Relaxed point defects in ReSi15Ta48 (P1)

Each is one defect in a periodic cell, named by the atoms that it adds and removes. Nearby atoms may have rearranged, and its site needn't be the most stable one. Unless it was free, the lattice is the bulk crystal's, which may come from another functional.

Si in place of one Ta atom (ReSi16Ta47), relaxed in r2SCAN:
64
Lattice="0 0 10.3871 0 -10.1681 -5.1935 10.1681 0 5.1935" pbc="T T T"
Ta 2.734 -9.109 -2.718
Si 0.461 -7.921 -2.434
Ta 5.46 -9.531 -1.227
Si 2.846 -9.701 -0.152
Si 2.219 -5.486 -0.196
Ta 1.062 -7.778 0.115
Ta 4.011 -7.416 0.121
Ta 0.374 -4.431 1.216
Ta 3.417 -3.559 1.156
Ta 1.674 -1.522 1.157
Ta 9.544 -9.791 1.371
Ta 5.721 -5.453 1.366
Ta 6.604 -8.498 1.452
Ta 8.649 -6.754 1.457
Ta 2.352 -6.126 2.444
Si 5.54 -2.837 2.445
Ta 2.736 -9.122 2.477
Ta 7.785 -4.036 2.718
Si 0.468 -7.932 2.754
Si 4.624 -7.316 2.752
Ta 1.518 -3.413 3.739
Ta 3.558 -1.662 3.743
Ta 4.448 -4.708 3.818
Ta 0.64 -0.368 3.83
Ta 5.458 -9.54 3.965
Ta 9.794 -5.681 3.953
Ta 8.502 -8.642 4.056
Ta 6.755 -6.603 4.053
Si 2.856 -9.721 5.035
Si 2.244 -5.539 5.031
Ta 6.146 -2.723 5.074
Ta 9.137 -2.368 5.067
Ta 1.067 -7.808 5.328
Ta 4.031 -7.439 5.314
Si 7.933 -4.621 5.354
Si 7.335 -0.457 5.35
Ta 3.431 -3.554 6.326
Ta 1.678 -1.525 6.331
Ta 0.394 -4.456 6.446
Ta 4.713 -0.636 6.423
Ta 9.55 -9.803 6.57
Ta 6.61 -8.502 6.648
Ta 8.657 -6.751 6.642
Ta 5.722 -5.449 6.564
Si 5.544 -2.829 7.642
Si 9.711 -2.231 7.642
Ta 2.362 -6.13 7.664
Si 4.63 -7.315 7.944
Ta 7.819 -4.022 7.92
Ta 7.451 -1.048 7.917
Re 1.54 -3.4 8.941
Ta 3.481 -1.735 8.936
Ta 4.459 -4.703 9.007
Ta 0.637 -0.372 9.021
Ta 8.504 -8.64 9.241
Ta 6.755 -6.606 9.245
Ta 9.803 -5.723 9.164
Ta 6.141 -2.736 10.264
Ta 9.13 -2.365 10.299
Si 7.939 -4.631 10.547
Si 7.328 -0.464 10.549
Ta 4.715 -0.641 11.609
Si 9.753 -2.294 12.873
Ta 7.468 -1.069 13.113

Si in place of one Re atom (Si16Ta48), relaxed in r2SCAN:
64
Lattice="0 0 10.3871 0 -10.1681 -5.1935 10.1681 0 5.1935" pbc="T T T"
Ta 2.733 -9.11 -2.721
Si 0.457 -7.938 -2.434
Ta 5.453 -9.528 -1.222
Si 2.854 -9.711 -0.158
Si 2.23 -5.541 -0.158
Ta 1.058 -7.818 0.13
Ta 4.026 -7.435 0.13
Ta 3.414 -3.564 1.139
Ta 1.669 -1.521 1.139
Ta 0.369 -4.444 1.227
Ta 9.527 -9.799 1.375
Ta 5.724 -5.454 1.375
Ta 6.604 -8.499 1.463
Ta 8.647 -6.754 1.463
Si 5.541 -2.854 2.439
Ta 2.733 -9.11 2.473
Ta 2.35 -6.142 2.473
Ta 7.817 -4.026 2.726
Si 0.457 -7.938 2.76
Si 4.627 -7.315 2.76
Ta 1.52 -3.414 3.736
Ta 3.563 -1.67 3.736
Ta 4.444 -4.715 3.824
Ta 0.64 -0.369 3.823
Ta 5.453 -9.528 3.972
Ta 9.798 -5.725 3.972
Ta 8.498 -8.648 4.06
Ta 6.754 -6.605 4.06
Si 2.853 -9.711 5.036
Si 2.23 -5.541 5.036
Ta 6.142 -2.734 5.069
Ta 9.11 -2.351 5.069
Ta 1.058 -7.818 5.323
Ta 4.026 -7.435 5.323
Si 7.938 -4.627 5.357
Si 7.314 -0.457 5.357
Ta 3.414 -3.563 6.333
Ta 1.669 -1.521 6.333
Ta 0.369 -4.444 6.421
Ta 4.714 -0.641 6.42
Ta 9.527 -9.799 6.569
Ta 5.724 -5.453 6.569
Ta 6.604 -8.498 6.656
Ta 8.647 -6.754 6.656
Si 5.541 -2.854 7.633
Si 9.71 -2.23 7.632
Ta 2.35 -6.142 7.666
Ta 7.817 -4.026 7.92
Ta 7.434 -1.058 7.92
Si 4.626 -7.315 7.953
Ta 1.52 -3.414 8.929
Ta 3.563 -1.67 8.93
Ta 4.443 -4.715 9.017
Ta 0.64 -0.37 9.017
Ta 9.798 -5.724 9.165
Ta 8.498 -8.647 9.253
Ta 6.753 -6.605 9.253
Ta 6.142 -2.734 10.263
Ta 9.11 -2.35 10.263
Si 7.938 -4.627 10.55
Si 7.314 -0.457 10.55
Ta 4.714 -0.64 11.614
Si 9.711 -2.23 12.826
Ta 7.434 -1.058 13.113

One Ta vacancy (ReSi15Ta47), relaxed in r2SCAN:
63
Lattice="0 0 10.3871 0 -10.1681 -5.1935 10.1681 0 5.1935" pbc="T T T"
Ta 2.737 -9.118 -2.691
Si 0.463 -7.928 -2.425
Ta 5.479 -9.567 -1.24
Si 2.228 -5.497 -0.184
Si 2.804 -9.751 -0.116
Ta 1.073 -7.778 0.132
Ta 4.012 -7.447 0.118
Ta 1.67 -1.521 1.146
Ta 0.362 -4.446 1.218
Ta 3.412 -3.555 1.158
Ta 9.565 -9.799 1.345
Ta 6.617 -8.516 1.437
Ta 5.726 -5.447 1.373
Ta 8.662 -6.753 1.465
Si 5.54 -2.813 2.443
Ta 2.721 -9.129 2.485
Ta 2.361 -6.118 2.463
Si 4.629 -7.324 2.746
Si 0.471 -7.903 2.763
Ta 7.76 -4.031 2.761
Ta 1.482 -3.407 3.733
Ta 4.435 -4.691 3.826
Ta 3.54 -1.68 3.75
Ta 0.621 -0.377 3.813
Ta 5.452 -9.539 3.963
Ta 8.499 -8.64 4.042
Ta 6.757 -6.591 4.049
Ta 9.804 -5.69 3.965
Ta 9.249 -2.461 4.85
Si 2.841 -9.721 5.043
Si 2.213 -5.509 5.057
Ta 6.155 -2.727 5.054
Ta 1.069 -7.802 5.334
Ta 4.02 -7.429 5.316
Si 7.39 -0.489 5.316
Si 7.946 -4.62 5.37
Ta 3.41 -3.523 6.336
Ta 1.532 -1.577 6.425
Ta 4.72 -0.641 6.416
Ta 9.544 -9.738 6.539
Ta 0.378 -4.366 6.534
Ta 5.72 -5.444 6.573
Ta 6.61 -8.514 6.661
Ta 8.644 -6.745 6.659
Si 5.549 -2.834 7.64
Si 9.683 -2.223 7.579
Ta 2.354 -6.137 7.668
Ta 7.827 -4.024 7.947
Ta 7.446 -1.038 7.926
Si 4.635 -7.321 7.953
Ta 3.497 -1.721 8.945
Ta 4.458 -4.712 9.012
Re 1.547 -3.405 8.97
Ta 0.64 -0.402 8.961
Ta 8.515 -8.648 9.217
Ta 9.809 -5.708 9.202
Ta 6.762 -6.599 9.26
Ta 6.144 -2.741 10.273
Ta 9.142 -2.322 10.271
Si 7.325 -0.459 10.546
Si 7.964 -4.601 10.591
Ta 4.717 -0.632 11.62
Ta 7.585 -1.12 13.056

One Re vacancy (Si15Ta48), relaxed in r2SCAN:
63
Lattice="0 0 10.3871 0 -10.1681 -5.1935 10.1681 0 5.1935" pbc="T T T"
Ta 2.587 -9.055 -2.669
Ta 5.45 -9.537 -1.233
Si 2.841 -9.714 -0.156
Si 2.211 -5.561 -0.185
Ta 1.026 -7.848 0.102
Ta 4.011 -7.432 0.121
Ta 3.41 -3.559 1.125
Ta 0.367 -4.449 1.205
Ta 1.658 -1.505 1.165
Ta 9.544 -9.767 1.426
Ta 5.719 -5.452 1.369
Ta 6.607 -8.498 1.455
Ta 8.681 -6.77 1.48
Si 5.536 -2.841 2.432
Ta 2.734 -9.117 2.468
Ta 2.345 -6.141 2.459
Ta 7.81 -4.022 2.723
Si 0.47 -7.94 2.772
Si 4.629 -7.314 2.759
Ta 1.527 -3.424 3.724
Ta 3.557 -1.652 3.719
Ta 4.446 -4.714 3.817
Ta 9.807 -5.732 3.932
Ta 0.633 -0.436 3.853
Ta 5.456 -9.526 3.973
Ta 8.644 -8.595 3.983
Ta 6.782 -6.63 4.047
Si 2.224 -5.543 5.026
Si 2.832 -9.702 5.052
Ta 6.145 -2.729 5.067
Ta 9.109 -2.35 5.065
Ta 4.02 -7.434 5.327
Si 7.944 -4.636 5.341
Ta 1.036 -7.801 5.374
Si 7.334 -0.449 5.35
Ta 3.413 -3.579 6.336
Ta 1.672 -1.532 6.342
Ta 0.362 -4.459 6.424
Ta 4.717 -0.64 6.415
Ta 9.549 -9.799 6.575
Ta 5.727 -5.47 6.565
Ta 6.623 -8.483 6.651
Ta 8.667 -6.748 6.651
Ta 2.341 -6.173 7.646
Si 5.537 -2.851 7.635
Si 9.702 -2.257 7.628
Ta 7.807 -4.037 7.915
Ta 7.443 -1.054 7.909
Si 4.615 -7.342 7.95
Ta 1.527 -3.409 8.923
Ta 3.563 -1.659 8.937
Ta 4.435 -4.722 9.013
Ta 0.627 -0.367 9.03
Ta 6.749 -6.609 9.249
Ta 9.808 -5.72 9.162
Ta 8.506 -8.642 9.262
Ta 6.15 -2.715 10.265
Ta 9.1 -2.362 10.259
Si 7.353 -0.415 10.514
Si 7.94 -4.643 10.554
Ta 4.705 -0.599 11.633
Si 9.711 -2.236 12.825
Ta 7.44 -1.048 13.085
